Relaxed structures: Im-3m K(100) on P2/c GdTaO4(001)

1 cell of K(100) on 1 of GdTaO4(001), with [010] along [100]; the film is strained by +3.0% and −3.1% in the plane and +0.3% along its normal. The learned potential PET-MAD placed the film on the substrate, for up to three pairs of terminations. DFT then relaxed up to 6 Å on each side of the interface, with the rest of the substrate held and the rest of the film rigid, and the same atoms of each slab alone.

The interface (Gd7K5O28Ta7), relaxed in r2SCAN+rVV10:
47
Lattice="5.141 0 0 0 5.4617 0 0 0 43.2" pbc="T T F"
O 0.25 2.74 6.535
O 3.376 5.14 6.718
Gd 1.882 1.294 7.635
Ta 4.482 3.945 7.582
O 0.667 5.08 8.332
O 3.162 2.975 8.672
O 0.49 2.45 9.138
O 3.096 0.409 9.402
Ta 4.282 1.624 10.226
Gd 1.693 4.163 10.217
O 0.291 0.396 11.025
O 2.929 2.407 11.441
O 0.17 3.023 11.645
O 2.782 5.005 12.067
Gd 1.393 1.283 12.85
Ta 3.963 3.785 12.85
O 0.004 5.005 13.632
O 2.629 3.068 14.127
O 4.988 2.394 14.217
O 2.472 0.457 14.712
Ta 3.654 1.676 15.495
Gd 1.083 4.179 15.495
O 4.835 0.457 16.277
O 2.32 2.394 16.772
O 4.678 3.068 16.862
O 2.163 5.005 17.357
Gd 0.774 1.283 18.139
Ta 3.344 3.785 18.139
O 4.526 5.005 18.922
O 2.012 3.038 19.377
O 4.388 2.401 19.569
O 1.867 0.421 20.009
Ta 3.031 1.65 20.789
Gd 0.468 4.17 20.785
O 4.178 0.398 21.639
O 1.705 2.485 21.933
O 4.152 2.969 22.321
O 1.512 5.104 22.716
Gd 0.255 1.309 23.406
Ta 2.812 3.921 23.405
O 3.969 5.029 24.335
O 1.876 2.836 24.559
K 0.258 4.033 26.407
K 2.807 1.335 28.825
K 0.225 4.07 31.448
K 2.797 1.334 34.105
K 0.226 4.069 36.762

The strained slab of Im-3m K(100) alone (K5), relaxed in r2SCAN+rVV10:
5
Lattice="5.141 0 0 0 5.4617 0 0 0 24" pbc="T T F"
K 0.23 4.074 6.664
K 2.794 1.343 9.399
K 0.216 4.069 12.021
K 2.788 1.333 14.678
K 0.218 4.068 17.335
